Relaxed structures: I4/mmm In(101) on Pnma PtSi(101)

12 cells of In(101) on 4 of PtSi(101), with [12-1] along [1-1-1]; the film is strained by +3.3% and −0.3% in the plane and −2.3% along its normal. The learned potential PET-MAD placed the film on the substrate, for up to three pairs of terminations. DFT then relaxed up to 6 Å on each side of the interface, with the rest of the substrate held and the rest of the film rigid, and the same atoms of each slab alone.

The interface (In60Pt48Si48), relaxed in r2SCAN+rVV10:
156
Lattice="3.6061 8.1648 0 -10.8184 8.1648 0 0 0 38.4" pbc="T T F"
Si -6.311 5.942 7.57
Si -2.705 5.942 7.57
Si 0.901 5.942 7.57
Si -6.311 14.107 7.57
Pt -4.514 4.354 7.666
Pt -0.908 4.354 7.666
Pt -9.918 8.368 7.702
Pt -6.312 8.368 7.702
Pt -2.706 8.368 7.702
Pt 0.9 8.368 7.702
Pt -8.12 12.518 7.666
Pt -4.514 12.518 7.666
Si -2.707 2.577 8.231
Si 0.899 2.577 8.231
Si -6.313 10.742 8.231
Si -2.707 10.742 8.231
Si -8.114 8.649 9.136
Si -4.508 8.649 9.136
Si -0.901 8.649 9.136
Si 2.705 8.649 9.136
Si -4.5 5.231 9.81
Si -0.893 5.231 9.81
Si -8.106 13.395 9.81
Si -4.5 13.395 9.81
Pt -0.909 2.79 10.065
Pt -6.302 6.804 10.093
Pt -2.696 6.805 10.093
Pt 0.911 6.805 10.093
Pt -8.121 10.955 10.065
Pt -4.515 10.955 10.065
Pt -0.909 10.955 10.065
Pt -6.302 14.969 10.093
Pt -2.71 4.449 11.648
Pt 0.896 4.449 11.648
Pt -8.108 8.56 11.588
Pt -4.502 8.56 11.588
Pt -0.896 8.56 11.588
Pt 2.71 8.56 11.588
Pt -6.316 12.614 11.648
Pt -2.71 12.614 11.648
Si -9.914 10.2 11.765
Si -6.308 10.2 11.765
Si -2.702 10.2 11.765
Si 0.904 10.2 11.765
Si -6.311 6.823 12.468
Si -2.705 6.823 12.468
Si 0.901 6.823 12.468
Si -6.311 14.988 12.468
Si -4.508 4.743 13.239
Si -0.901 4.743 13.239
Si -8.114 12.908 13.239
Si -4.508 12.908 13.239
Si -0.907 1.384 13.911
Si -8.114 9.546 13.911
Si -4.503 9.549 13.918
Si -0.909 9.551 13.917
Pt -2.71 3.035 14.11
Pt 0.902 3.033 14.091
Pt -8.116 7.138 14.079
Pt -4.511 7.144 14.084
Pt -0.906 7.143 14.08
Pt 2.688 7.139 14.072
Pt -6.305 11.193 14.112
Pt -2.704 11.193 14.12
Pt -4.498 4.745 15.643
Pt -0.909 4.75 15.626
Pt -9.937 8.793 15.643
Pt -6.315 8.833 15.648
Pt 0.89 8.845 15.629
Pt -8.102 12.912 15.622
Pt -4.506 12.914 15.64
Pt -2.693 8.824 15.684
Si 0.905 6.39 15.824
Si -6.308 6.388 15.855
Si -2.708 6.402 15.875
Si -6.306 14.552 15.886
Si 0.9 2.982 16.474
Si -2.695 11.185 16.545
Si -2.693 3.006 16.566
Si -6.323 11.191 16.552
Si -0.917 0.931 17.419
Si -8.132 9.106 17.39
Si -4.521 9.124 17.406
Si -0.869 9.091 17.463
Si -0.896 5.777 17.928
Si -4.519 5.768 17.958
Pt 0.922 7.387 18.013
Si -8.09 13.922 17.953
Si -4.501 13.915 17.98
Pt -0.83 3.328 18.084
Pt -6.329 7.4 18.064
Pt -2.708 7.391 18.137
Pt -8.182 11.48 18.074
Pt -4.502 11.479 18.114
Pt -0.901 11.483 18.139
Pt -6.307 15.538 18.144
In -10.008 9.782 19.757
In -2.565 9.943 19.77
In 0.934 4.743 20.004
In -6.506 10.573 20.028
In -2.51 2.825 20.175
In -4.694 7.864 20.326
In -7.805 7.577 20.481
In -4.915 4.755 20.659
In -1.901 6.385 20.653
In 0.889 7.974 20.668
In -4.337 12.619 20.723
In -7.052 14.57 20.737
In -9.463 10.908 22.539
In -3.682 10.22 22.705
In -1.636 1.501 22.992
In 1.425 5.966 23.012
In -6.672 9.194 23.011
In -6.574 12.363 22.986
In -1.405 4.629 23.067
In -1.096 8.355 23.074
In -4.412 3.443 23.246
In -4.023 6.932 23.166
In -7.074 5.878 23.261
In -9.799 7.88 23.304
In -0.73 3.422 25.812
In -3.435 5.463 25.812
In -0.43 6.824 25.812
In -6.14 7.504 25.812
In 2.575 8.184 25.812
In -3.135 8.865 25.812
In -8.844 9.545 25.812
In -0.129 10.226 25.812
In -5.839 10.906 25.812
In -2.834 12.267 25.812
In -8.544 12.947 25.812
In -5.539 14.308 25.812
In 0.052 1.648 28.377
In -2.652 3.69 28.377
In 0.353 5.05 28.377
In -5.357 5.731 28.377
In -2.352 7.092 28.377
In -8.062 7.772 28.377
In 0.653 8.452 28.377
In -5.056 9.133 28.377
In -2.051 10.494 28.377
In -7.761 11.174 28.377
In -4.756 12.535 28.377
In -7.46 14.576 28.377
In -1.877 1.9 31.035
In 1.128 3.26 31.035
In -4.582 3.941 31.035
In -1.577 5.302 31.035
In -7.286 5.982 31.035
In 1.429 6.663 31.035
In -4.281 7.343 31.035
In -9.991 8.023 31.035
In -1.276 8.704 31.035
In -6.986 9.384 31.035
In -3.981 10.745 31.035
In -6.685 12.786 31.035

The strained slab of I4/mmm In(101) alone (In60), relaxed in r2SCAN+rVV10:
60
Lattice="3.6061 8.1648 0 -10.8184 8.1648 0 0 0 24" pbc="T T F"
In 0.242 1.418 6.747
In -2.462 3.459 6.747
In 0.543 4.82 6.747
In -5.167 5.5 6.747
In -2.162 6.861 6.747
In -7.872 7.541 6.747
In 0.843 8.222 6.747
In -4.866 8.902 6.747
In -1.861 10.263 6.747
In -7.571 10.944 6.747
In -4.566 12.304 6.747
In -7.271 14.345 6.747
In -1.71 1.675 9.38
In 1.295 3.035 9.38
In -4.415 3.716 9.38
In -1.41 5.076 9.38
In -7.12 5.757 9.38
In 1.595 6.437 9.38
In -4.114 7.118 9.38
In -9.824 7.798 9.38
In -1.109 8.478 9.38
In -6.819 9.159 9.38
In -3.814 10.52 9.38
In -6.518 12.561 9.38
In -0.632 3.3 11.993
In -3.337 5.341 11.993
In -0.332 6.702 11.993
In -6.041 7.382 11.993
In 2.674 8.063 11.993
In -3.036 8.743 11.993
In -8.746 9.423 11.993
In -0.031 10.104 11.993
In -5.741 10.784 11.993
In -2.736 12.145 11.993
In -8.445 12.825 11.993
In -5.44 14.186 11.993
In 0.151 1.527 14.558
In -2.554 3.568 14.558
In 0.451 4.929 14.558
In -5.258 5.609 14.558
In -2.253 6.97 14.558
In -7.963 7.65 14.558
In 0.752 8.331 14.558
In -4.958 9.011 14.558
In -1.953 10.372 14.558
In -7.663 11.052 14.558
In -4.657 12.413 14.558
In -7.362 14.454 14.558
In -1.779 1.778 17.216
In 1.226 3.139 17.216
In -4.483 3.819 17.216
In -1.478 5.18 17.216
In -7.188 5.86 17.216
In 1.527 6.541 17.216
In -4.183 7.221 17.216
In -9.893 7.901 17.216
In -1.178 8.582 17.216
In -6.887 9.262 17.216
In -3.882 10.623 17.216
In -6.587 12.664 17.216
